Relaxed surfaces of TaReO6 (R3)

Miller indices refer to the conventional cell with roughly a = 5.4 Å, c = 13.4 Å. A slab's termination, or an adsorbate's site, needn't be the most stable one. Unless it was free, the lattice is the bulk crystal's, which may come from another functional.

A (10-11) slab (18 O, 3 Re and 3 Ta atoms), relaxed in r2SCAN with the first 11 atoms held:
24
Lattice="5.3051 0 0 -2.6526 4.6923 0 0 0 28.2035" pbc="T T F"
O 3.786 2.269 11.793
O 2.328 0.094 12.068
O 1.198 2.45 12.318
Re 2.653 1.741 13.059
O 4.092 0.724 13.893
O 2.973 3.091 14.174
O 1.538 0.908 14.424
Ta 0 0.2 15.211
O 1.133 3.768 16.136
O -0.324 1.594 16.411
O -1.454 3.949 16.661
O -2.413 4.62 7.339
O 3.476 1.278 8.286
Re 4.893 0.502 8.787
O 0.447 1.833 9.599
O -1.305 4.053 9.607
O 1.512 4.102 10.041
Ta -0.159 3.415 10.779
Re -0.006 3.187 17.37
O 1.315 2.119 18.244
O 0.545 4.547 18.507
O -1.1 2.654 18.86
Ta 2.756 1.541 19.283
O 2.369 1.501 20.963

A (01-12) slab (36 O, 6 Re and 6 Ta atoms), relaxed in r2SCAN with the first 20 atoms held:
48
Lattice="5.3902 0 0 0 10.6103 0 0 0 26.2416" pbc="T T F"
O 2.723 2.332 11.112
O 2.723 7.637 11.112
O 0.033 0.324 11.231
O 0.033 5.63 11.231
O 4.326 3.866 12.819
O 1.543 4.172 12.82
O 4.326 9.171 12.819
O 1.543 9.477 12.82
Re 0.211 0 13.145
Re 0.211 5.305 13.145
Ta 2.953 2.653 13.178
Ta 2.953 7.958 13.178
O 4.007 1.115 13.282
O 1.227 1.454 13.277
O 4.007 6.42 13.282
O 1.227 6.759 13.277
O 0.112 4.984 14.892
O 0.112 10.29 14.892
O 2.813 2.977 15.011
O 2.813 8.282 15.011
O 2.792 2.933 7.573
O 1.445 6.62 8.892
O 4 6.634 8.858
O 1.366 1.223 8.973
O 4.04 1.222 9.031
Re 2.668 2.546 9.243
O 1.446 9.142 9.163
O 4.019 9.132 9.175
O 1.32 3.905 9.421
Re 2.708 7.828 9.409
O 4.033 3.945 9.495
Ta 5.367 5.217 9.491
Ta 5.38 10.607 9.487
O 4.066 1.419 16.693
O 1.442 1.452 16.708
Ta 0.068 5.292 16.76
O 1.487 6.672 16.786
O 4.164 6.659 16.845
Re 2.751 2.616 17.13
O 4.095 9.232 17.148
Ta 0.044 0.086 17.227
O 4.185 3.983 17.185
O 1.526 4.061 17.186
Re 2.752 8.006 17.201
O 1.496 9.285 17.156
O 2.789 2.398 18.795
O 2.77 7.672 18.85
O 0.058 0.383 18.918
